Relaxed structures from a DFT study of interstitial H in amorphous In-Ga oxide (In:Ga = 1:1)

They can include metastable forms and reference structures, such as a clean host or a free molecule. Learned potentials proposed many of the starting structures, and made any amorphous part.

A periodic cell (Ga36HIn36O108, charge -1), relaxed in r2SCAN:
181
Lattice="13.1988 0 0 0 13.1988 0 0 0 13.1988" pbc="T T T"
O 6.275 3.468 0.087
Ga 7.46 12.219 0.112
In 12.364 9.634 0.189
In 7.02 7.528 0.275
In 4.869 10.019 0.264
Ga 10.495 12.903 0.347
O 0.62 3.858 0.441
Ga 6.034 1.633 0.528
Ga 5.057 4.747 0.543
O 2.358 6.176 0.65
O 9.046 6.936 0.637
O 3.013 9.022 0.695
O 11.84 11.705 0.795
O 11.133 3.146 0.896
O 1.556 11.863 1.028
O 13.085 1.109 1.302
In 9.004 2.792 1.278
In 12.27 4.966 1.266
O 6.561 9.219 1.386
O 5.845 6.11 1.549
O 9.762 0.817 1.608
O 4.782 0.929 1.744
O 4.041 11.158 1.714
Ga -0.001 12.525 1.71
O 3.867 4.023 1.832
O 12.051 6.986 1.766
O 0.543 9.428 1.805
Ga 10.244 7.546 1.893
O 10.693 9.325 1.858
Ga 2.319 10.299 1.898
O 7.101 12.169 1.911
O 7.24 1.933 2.131
Ga 11.983 2.229 2.262
H 10.693 4.954 2.359
Ga 4.016 2.32 2.622
In 2.845 5.875 2.639
O 8.354 4.169 2.848
Ga 13.18 8.013 2.866
In 5.243 12.258 2.924
O 12.942 3.675 3.031
Ga 6.937 9.298 3.141
In 8.332 0.253 3.182
O 2.394 1.793 3.336
Ga 5.877 6.285 3.423
O 1.098 6.716 3.508
O 12.961 12.301 3.495
Ga 9.741 5.097 3.639
O 9.809 6.958 3.593
O 4.213 7.092 3.632
Ga 6.973 3.122 3.674
In 10.622 10.261 3.697
O 11.329 1.603 3.802
Ga 1.274 3.184 3.848
O 2.408 10.137 3.762
O 9.95 12.234 3.772
O 7.024 7.609 3.878
O 5.165 2.534 4.058
O 5.638 10.195 4.076
O 2.503 4.503 4.238
O 8.541 9.736 4.153
O 12.485 9.007 4.276
Ga 11.475 13.036 4.445
O 8.049 1.898 4.641
O 6.142 4.827 4.561
O 6.972 12.516 4.638
O 4.231 12.91 4.634
In 3.991 8.967 4.728
In 0.652 10.798 4.706
O 10.546 4.295 5.057
In 2.498 0.764 5.215
In 8.719 7.76 5.225
O 0.785 2.292 5.443
In 4.277 3.779 5.501
O 11.648 11.055 5.493
In 11.887 2.692 5.551
In 1.387 6.211 5.555
In 7.537 10.777 5.744
O 2.526 7.995 5.817
Ga 5.609 13.026 5.82
O 8.465 5.849 5.89
O 1.357 12.444 5.898
O 11.523 0.546 6.125
O 13.197 4.68 6.305
Ga 7.739 1.875 6.446
O 10.258 8.347 6.506
In 12.159 9.046 6.495
O 3.232 2.185 6.607
Ga 6.862 5.241 6.571
O 5.971 1.362 6.722
Ga 9.646 4.455 6.667
O 2.881 5.047 6.697
O 5.476 6.738 6.681
O 4.934 9.53 6.673
O 0.82 10.084 6.737
O 8.032 3.592 6.928
O 7.636 8.876 6.858
O 0.201 7.383 7.067
O 5.43 4.211 7.186
O 9.07 11.303 7.201
O 6.298 11.801 7.187
In 1.529 3.375 7.256
In 11.049 12.118 7.298
O 10.912 3.083 7.354
Ga 1.908 8.688 7.448
O 3.734 12.572 7.389
Ga 6.003 8.273 7.518
Ga 1.86 11.684 7.493
O 8.731 0.897 7.644
Ga 4.054 6.05 7.708
Ga 4.672 10.968 7.853
In 12.329 5.745 7.968
O 10.266 5.519 8.08
In 9.388 9.322 8.189
O 2.916 10.249 8.167
In 4.492 1.196 8.265
O 11.487 10.205 8.272
Ga 10.185 1.816 8.416
O 2.935 7.39 8.399
O 7.223 5.558 8.525
In 7.834 12.402 8.682
O 0.964 4.811 8.818
O 11.268 0.366 8.89
O 1.073 2.137 8.991
Ga 5.853 4.213 9.047
O 0.922 12.138 9.04
Ga 8.841 6.08 9.142
O 4.429 2.964 9.268
O 5.874 8.173 9.348
O 4.538 5.523 9.438
O 1.097 9.005 9.421
O 6.249 0.366 9.642
O 9.345 7.778 9.608
In 1.479 6.849 9.75
O 8.247 10.48 9.692
O 4.971 10.803 9.735
Ga 1.48 0.539 9.85
O 12.503 6.781 9.847
In 12.828 10.46 9.917
O 3.326 0.559 9.987
O 9.576 2.514 10.005
Ga 0.778 3.625 10.214
In 2.92 9.8 10.274
O 8.882 13.035 10.432
O 6.763 3.41 10.483
Ga 10.721 13.182 10.605
In 6.593 9.626 10.682
In 7.768 1.565 10.811
O 11.186 11.413 10.797
O 8.981 5.417 10.912
In 4.92 6.909 10.858
O 12.375 3.158 11.002
In 4.841 12.622 11.044
In 3.941 2.646 11.21
O 2.922 7.798 11.204
In 10.467 3.848 11.388
O 1.099 5.475 11.364
In 9.54 10.337 11.474
O 0.94 0.281 11.634
O 1.893 2.94 11.565
Ga 12.706 6.502 11.654
In 9.687 7.254 11.791
O 0.521 10.487 11.845
O 3.234 11.267 11.773
Ga 7.402 4.425 11.888
O 8.124 8.787 11.967
O 10.998 8.873 11.983
O 6.418 5.972 12.105
O 5.423 8.516 12.129
O 11.173 0.805 12.188
O 4.845 1.17 12.259
O 3.893 4.584 12.265
O 6.18 11.325 12.26
O 11.312 5.635 12.435
Ga 1.571 11.888 12.372
O 8.791 3.358 12.521
In 13.132 1.971 12.585
O 0.306 7.842 12.61
Ga 2.054 4.606 12.747
O 7.428 0.799 12.784
Ga 2.104 7.781 12.947
O 9.181 11.675 13.033

A periodic cell (Ga36HIn36O108, charge -1), relaxed in HSE06:
181
Lattice="13.1988 0 0 0 13.1988 0 0 0 13.1988" pbc="T T T"
O 6.254 3.467 0.086
Ga 7.434 12.231 0.099
In 12.367 9.633 0.182
In 7.031 7.513 0.275
In 4.901 9.988 0.294
Ga 10.469 12.892 0.35
O 0.599 3.853 0.418
Ga 6.013 1.636 0.528
Ga 5.039 4.735 0.568
O 9.05 6.947 0.637
O 2.36 6.171 0.658
O 3.025 9.02 0.681
O 11.807 11.692 0.806
O 11.131 3.126 0.933
O 1.522 11.848 0.996
In 12.258 4.954 1.246
O 13.086 1.096 1.282
In 9.011 2.776 1.303
O 6.575 9.19 1.396
O 9.71 0.789 1.603
O 5.859 6.097 1.552
O 4.012 11.189 1.642
Ga 13.177 12.514 1.694
O 4.761 0.957 1.752
O 12.053 6.96 1.786
O 0.541 9.408 1.78
O 3.86 4.038 1.868
Ga 10.248 7.527 1.905
O 10.698 9.302 1.888
Ga 2.309 10.299 1.863
O 7.052 12.188 1.895
O 7.228 1.939 2.13
Ga 12.04 2.238 2.271
H 10.686 4.956 2.345
Ga 4.006 2.336 2.65
In 2.833 5.881 2.65
O 8.382 4.131 2.881
Ga 13.178 8.014 2.864
In 5.193 12.244 2.898
O 12.979 3.684 3.016
In 8.296 0.231 3.174
Ga 6.911 9.299 3.165
O 2.392 1.819 3.388
Ga 5.878 6.285 3.429
O 1.113 6.742 3.525
O 12.941 12.276 3.477
O 9.789 6.936 3.597
O 4.211 7.089 3.62
Ga 6.974 3.11 3.683
Ga 9.762 5.078 3.651
O 2.394 10.143 3.727
In 10.615 10.26 3.694
O 11.37 1.582 3.789
O 9.928 12.223 3.77
Ga 1.272 3.21 3.904
O 7.007 7.618 3.909
O 5.546 10.191 3.98
O 5.158 2.569 4.074
O 8.525 9.736 4.162
O 2.505 4.526 4.264
O 12.495 9.026 4.266
Ga 11.461 13.012 4.43
O 8.017 1.855 4.642
O 6.159 4.837 4.57
O 4.255 12.932 4.62
In 3.968 8.97 4.703
In 0.662 10.808 4.688
O 6.986 12.462 4.651
O 10.569 4.274 5.065
In 2.531 0.778 5.235
In 8.719 7.757 5.228
O 0.758 2.325 5.483
In 4.288 3.797 5.524
O 11.637 11.059 5.481
In 11.858 2.633 5.569
In 1.406 6.231 5.565
O 2.538 8.004 5.821
In 7.639 10.807 5.781
Ga 5.622 12.988 5.822
O 8.488 5.865 5.929
O 1.393 12.449 5.869
O 11.507 0.52 6.11
O 0.033 4.744 6.326
Ga 7.727 1.869 6.449
O 10.258 8.392 6.485
In 12.163 9.066 6.47
O 3.225 2.206 6.616
Ga 6.883 5.235 6.584
O 4.942 9.531 6.649
O 5.969 1.328 6.724
Ga 9.667 4.452 6.672
O 2.904 5.056 6.715
O 5.498 6.731 6.718
O 0.829 10.1 6.71
O 8.049 3.587 6.888
O 7.655 8.898 6.862
O 0.206 7.429 7.066
O 5.457 4.196 7.197
O 9.103 11.316 7.244
O 6.326 11.777 7.194
In 1.524 3.407 7.263
In 11.074 12.113 7.307
O 10.891 3.05 7.354
Ga 1.899 8.695 7.444
O 3.764 12.573 7.368
Ga 6.018 8.291 7.502
Ga 1.867 11.684 7.47
O 8.701 0.904 7.668
Ga 4.065 6.064 7.727
Ga 4.683 10.961 7.838
In 12.358 5.791 7.972
O 10.307 5.508 8.082
O 2.921 10.255 8.143
In 9.409 9.322 8.198
In 4.5 1.201 8.261
O 11.514 10.207 8.255
Ga 10.158 1.809 8.44
O 2.924 7.391 8.401
O 7.258 5.533 8.533
In 7.83 12.396 8.7
O 0.958 4.819 8.836
O 11.244 0.358 8.893
O 1.06 2.151 8.979
O 0.916 12.156 9.001
Ga 5.873 4.215 9.059
Ga 8.875 6.075 9.137
O 4.475 2.947 9.297
O 5.886 8.192 9.338
O 4.563 5.531 9.448
O 1.118 9.03 9.426
O 9.373 7.776 9.593
O 6.238 0.346 9.652
O 8.249 10.475 9.703
O 4.965 10.794 9.726
Ga 1.475 0.549 9.824
In 1.496 6.865 9.768
O 12.537 6.806 9.851
In 12.838 10.475 9.898
O 3.319 0.564 9.958
O 9.566 2.504 10.034
Ga 0.757 3.62 10.211
In 2.948 9.797 10.244
O 8.866 13.044 10.428
O 6.8 3.413 10.489
Ga 10.702 13.156 10.606
In 6.594 9.636 10.681
In 7.74 1.552 10.797
In 4.957 6.931 10.841
O 11.151 11.381 10.752
O 9.01 5.428 10.908
O 12.358 3.165 11.016
In 4.812 12.619 11.039
In 3.915 2.634 11.214
O 2.949 7.804 11.197
In 10.451 3.855 11.392
O 1.11 5.494 11.37
O 1.878 2.943 11.548
In 9.534 10.317 11.489
O 0.931 0.292 11.605
Ga 12.717 6.511 11.656
O 3.183 11.285 11.704
In 9.684 7.249 11.797
O 0.456 10.519 11.838
Ga 7.391 4.415 11.916
O 8.121 8.771 11.951
O 10.977 8.863 12.024
O 6.427 5.978 12.097
O 5.439 8.521 12.126
O 11.171 0.767 12.187
O 4.82 1.16 12.253
O 3.876 4.539 12.299
O 6.154 11.321 12.261
Ga 1.544 11.893 12.341
O 11.329 5.637 12.43
In 13.12 1.959 12.571
O 8.807 3.421 12.577
O 0.324 7.852 12.599
Ga 2.041 4.604 12.747
O 7.398 0.807 12.768
Ga 2.12 7.769 12.94
O 9.151 11.677 13.014

A periodic cell (Ga36HIn36O108, charge -1), relaxed in r2SCAN:
181
Lattice="13.1988 0 0 0 13.1988 0 0 0 13.1988" pbc="T T T"
O 6.295 3.49 0.021
Ga 7.448 12.246 0.1
In 12.342 9.655 0.248
In 4.836 10.048 0.226
In 7.035 7.581 0.263
Ga 10.49 12.933 0.395
Ga 6.009 1.654 0.479
O 0.708 3.787 0.488
Ga 5.122 4.796 0.539
O 9.046 6.931 0.595
O 2.287 6.18 0.692
O 2.997 9.028 0.713
O 11.794 11.704 0.898
O 1.503 11.871 1.054
In 8.905 2.863 1.194
In 12.39 4.955 1.238
O 10.92 3.48 1.319
O 12.928 1.152 1.361
O 6.553 9.274 1.359
O 5.864 6.16 1.544
O 9.799 0.922 1.631
O 4.754 0.947 1.665
O 3.997 11.205 1.656
O 3.87 4.032 1.757
Ga 13.164 12.566 1.759
O 11.998 6.855 1.882
Ga 10.218 7.496 1.88
O 10.721 9.263 1.899
O 0.52 9.402 1.864
Ga 2.303 10.306 1.914
O 7.101 12.214 1.906
O 7.211 1.958 2.081
Ga 11.819 2.268 2.361
Ga 3.978 2.319 2.566
In 2.817 5.857 2.661
O 8.259 4.237 2.807
Ga 13.152 7.969 2.902
In 5.221 12.271 2.883
O 12.917 3.685 3.069
Ga 6.875 9.366 3.13
In 8.341 0.277 3.182
O 2.371 1.77 3.289
Ga 5.843 6.328 3.413
O 9.754 6.884 3.544
O 13.001 12.351 3.546
Ga 6.91 3.109 3.616
O 1.069 6.68 3.559
O 4.175 7.106 3.617
In 10.631 10.254 3.722
Ga 1.26 3.147 3.827
O 2.394 10.151 3.773
O 9.95 12.238 3.811
O 11.321 1.576 3.921
O 6.982 7.667 3.858
O 5.128 2.563 3.996
Ga 9.298 5.155 3.971
O 5.532 10.231 4.003
O 8.514 9.778 4.113
O 2.499 4.463 4.225
O 12.465 8.972 4.31
O 6.087 4.851 4.533
O 4.237 13.002 4.527
Ga 11.491 13.008 4.546
O 8.045 1.933 4.575
In 3.962 8.97 4.733
In 0.633 10.78 4.701
O 6.963 12.529 4.662
O 10.51 4.261 4.992
In 2.505 0.749 5.21
In 8.671 7.831 5.185
O 0.82 2.266 5.441
In 4.24 3.766 5.474
O 11.702 11.092 5.487
In 11.936 2.721 5.589
O 8.417 5.81 5.601
In 1.32 6.178 5.613
O 2.491 7.983 5.823
In 7.714 10.888 5.759
O 1.395 12.408 5.932
Ga 5.53 12.973 5.854
O 11.585 0.541 6.224
Ga 7.732 1.87 6.385
O 13.165 4.595 6.413
O 10.208 8.528 6.363
Ga 6.839 5.233 6.466
In 12.174 8.928 6.514
O 3.239 2.184 6.606
O 5.492 6.754 6.639
O 5.992 1.365 6.663
Ga 9.677 4.408 6.655
O 2.872 5.065 6.692
O 4.899 9.505 6.674
O 0.787 10.022 6.74
O 8.023 3.616 6.817
O 7.647 8.896 6.845
O 5.42 4.218 7.137
O 0.172 7.285 7.129
O 9.19 11.339 7.243
O 6.431 11.724 7.223
O 4.036 12.627 7.161
In 1.56 3.359 7.303
O 10.88 3.095 7.358
In 11.193 12.082 7.383
Ga 6.016 8.285 7.505
Ga 1.963 8.697 7.462
Ga 1.651 11.585 7.519
O 8.72 0.907 7.598
Ga 4.073 6.066 7.677
O 10.175 5.77 7.785
Ga 4.717 10.99 7.804
O 2.921 10.368 8.119
In 4.55 1.201 8.24
In 12.281 5.633 8.165
In 9.408 9.356 8.175
O 11.541 10.124 8.285
Ga 10.181 1.773 8.379
O 7.26 5.574 8.394
O 3.004 7.433 8.417
In 7.873 12.418 8.694
O 11.28 0.38 8.93
O 1.08 4.809 8.893
O 1.095 2.125 9.031
Ga 5.888 4.233 8.972
Ga 8.854 6.148 9.043
O 0.779 12.134 9.043
O 4.45 2.969 9.232
O 5.892 8.146 9.34
O 4.582 5.532 9.405
O 1.195 9.053 9.417
O 6.28 0.392 9.642
H 11.509 4.606 9.597
O 9.39 7.817 9.576
O 8.257 10.491 9.693
O 4.976 10.784 9.706
O 3.329 0.345 9.789
Ga 1.501 0.502 9.83
In 1.532 6.841 9.754
O 9.547 2.498 9.945
O 12.601 6.985 9.875
In 12.807 10.34 9.996
In 3.023 9.79 10.239
Ga 0.821 3.604 10.274
O 6.746 3.458 10.46
O 8.899 13.038 10.459
Ga 10.74 13.194 10.643
In 6.604 9.616 10.653
In 7.787 1.593 10.8
O 8.972 5.481 10.812
O 11.181 11.408 10.77
In 4.915 6.871 10.894
In 4.838 12.647 11.008
In 10.578 3.93 11.125
In 4.13 2.872 11.222
O 12.498 3.034 11.152
O 2.923 7.79 11.23
O 1.081 5.498 11.414
In 9.531 10.376 11.486
O 2.059 3.006 11.579
O 1.064 0.264 11.655
Ga 12.711 6.565 11.656
Ga 7.503 4.495 11.802
In 9.704 7.273 11.758
O 3.263 11.231 11.789
O 0.488 10.485 11.909
O 8.136 8.806 11.952
O 11.003 8.907 11.989
O 6.486 6.007 12.101
O 5.418 8.536 12.107
O 11.213 0.777 12.234
O 4.844 1.231 12.172
O 3.962 4.798 12.239
O 6.176 11.361 12.239
O 8.896 3.418 12.415
O 11.337 5.651 12.422
Ga 1.603 11.844 12.399
In 0.082 1.889 12.648
O 0.275 7.853 12.711
O 7.437 0.835 12.776
Ga 2.091 4.63 12.755
Ga 2.083 7.788 12.969
O 9.178 11.701 13.068

A periodic cell (Ga36HIn36O108, charge -1), relaxed in HSE06:
181
Lattice="13.1988 0 0 0 13.1988 0 0 0 13.1988" pbc="T T T"
O 6.281 3.495 0.018
Ga 7.428 12.257 0.085
In 12.349 9.65 0.237
In 4.852 10.03 0.244
In 7.029 7.566 0.262
Ga 10.467 12.915 0.388
Ga 6.001 1.666 0.476
O 0.671 3.788 0.457
Ga 5.097 4.78 0.555
O 9.038 6.949 0.609
O 2.291 6.174 0.701
O 3.002 9.029 0.695
O 11.772 11.69 0.893
O 1.478 11.853 1.026
In 8.937 2.848 1.222
In 12.371 4.963 1.201
O 12.942 1.142 1.335
O 10.948 3.46 1.35
O 6.551 9.248 1.365
O 5.869 6.144 1.544
O 9.736 0.88 1.608
O 3.978 11.215 1.619
O 4.749 0.978 1.676
Ga 13.147 12.554 1.738
O 3.874 4.047 1.809
O 0.517 9.38 1.842
O 11.995 6.84 1.894
Ga 10.217 7.491 1.896
O 10.724 9.251 1.925
Ga 2.292 10.3 1.89
O 7.059 12.229 1.889
O 7.212 1.974 2.073
Ga 11.929 2.304 2.373
Ga 3.987 2.334 2.601
In 2.811 5.868 2.675
O 8.295 4.209 2.846
Ga 13.148 7.967 2.903
In 5.184 12.266 2.863
O 12.988 3.713 3.054
Ga 6.864 9.357 3.14
In 8.314 0.254 3.168
O 2.389 1.795 3.352
Ga 5.846 6.328 3.415
O 12.981 12.325 3.521
Ga 6.927 3.097 3.621
O 1.081 6.7 3.579
O 9.754 6.87 3.555
O 4.18 7.114 3.604
O 2.378 10.148 3.749
In 10.621 10.266 3.712
O 9.944 12.241 3.79
O 11.38 1.579 3.897
Ga 1.284 3.175 3.891
O 6.986 7.665 3.866
O 5.487 10.218 3.95
O 5.142 2.588 4.021
Ga 9.315 5.145 4.006
O 8.505 9.777 4.124
O 2.521 4.492 4.257
O 12.473 8.986 4.303
O 6.1 4.867 4.546
O 4.26 13.013 4.523
Ga 11.485 13.007 4.513
O 8.032 1.892 4.574
In 3.944 8.975 4.718
In 0.632 10.788 4.686
O 6.973 12.489 4.668
O 10.529 4.244 5.02
In 2.541 0.756 5.239
In 8.68 7.829 5.186
O 0.81 2.293 5.484
In 4.26 3.786 5.496
O 11.683 11.087 5.47
In 11.925 2.678 5.615
O 8.436 5.817 5.621
In 1.335 6.194 5.627
O 2.507 7.987 5.832
In 7.729 10.88 5.777
O 1.421 12.409 5.906
Ga 5.551 12.964 5.85
O 11.567 0.523 6.195
Ga 7.741 1.863 6.386
O 13.188 4.639 6.435
O 10.21 8.518 6.377
Ga 6.857 5.23 6.478
In 12.167 8.949 6.491
O 3.243 2.205 6.613
O 6.008 1.348 6.672
Ga 9.701 4.396 6.679
O 2.888 5.072 6.715
O 5.505 6.748 6.671
O 4.915 9.517 6.652
O 0.785 10.034 6.715
O 8.045 3.609 6.794
O 7.658 8.899 6.842
O 0.183 7.328 7.121
O 5.447 4.207 7.152
O 6.439 11.716 7.229
O 4.053 12.639 7.156
In 1.562 3.384 7.311
O 9.184 11.331 7.255
O 10.884 3.065 7.375
In 11.167 12.083 7.358
Ga 6.022 8.3 7.492
Ga 1.936 8.691 7.461
Ga 1.651 11.58 7.495
O 8.714 0.905 7.612
Ga 4.08 6.077 7.696
O 10.199 5.75 7.808
Ga 4.715 10.992 7.793
O 2.92 10.368 8.094
In 4.569 1.209 8.238
In 12.304 5.664 8.167
In 9.418 9.354 8.181
O 11.55 10.143 8.259
Ga 10.168 1.763 8.411
O 7.288 5.56 8.399
O 2.99 7.432 8.42
In 7.863 12.41 8.697
O 11.26 0.353 8.923
O 1.077 4.814 8.91
O 1.08 2.133 9.015
Ga 5.905 4.238 8.991
O 0.797 12.146 9.019
Ga 8.873 6.15 9.054
O 4.494 2.958 9.262
O 5.902 8.172 9.33
O 4.604 5.542 9.416
O 1.2 9.074 9.413
O 6.27 0.376 9.645
H 11.516 4.629 9.616
O 9.406 7.821 9.573
O 8.255 10.487 9.702
O 4.963 10.783 9.697
O 3.333 0.383 9.783
Ga 1.504 0.514 9.812
In 1.548 6.845 9.771
O 12.631 6.994 9.868
O 9.544 2.489 9.975
In 12.818 10.379 9.959
In 3.025 9.795 10.215
Ga 0.781 3.596 10.262
O 8.883 13.048 10.438
O 6.799 3.461 10.453
Ga 10.72 13.156 10.635
In 6.599 9.636 10.653
O 11.146 11.367 10.736
In 7.764 1.581 10.782
O 8.974 5.496 10.825
In 4.951 6.91 10.863
In 4.816 12.647 11.004
In 10.558 3.942 11.127
In 4.064 2.83 11.222
O 12.467 3.034 11.153
O 2.944 7.794 11.221
O 1.084 5.518 11.42
In 9.525 10.342 11.498
O 1.055 0.269 11.63
O 2.011 2.996 11.56
Ga 12.714 6.579 11.648
O 3.225 11.243 11.738
Ga 7.489 4.484 11.832
In 9.689 7.265 11.778
O 8.122 8.788 11.94
O 0.437 10.513 11.887
O 10.974 8.885 12.043
O 6.47 6.009 12.094
O 5.425 8.549 12.099
O 11.212 0.728 12.221
O 4.821 1.222 12.175
O 6.149 11.361 12.239
O 3.928 4.718 12.273
O 11.348 5.665 12.421
Ga 1.581 11.845 12.372
O 8.914 3.476 12.472
In 0.062 1.876 12.621
O 0.293 7.865 12.692
O 7.406 0.838 12.75
Ga 2.067 4.625 12.752
Ga 2.097 7.774 12.961
O 9.149 11.697 13.038
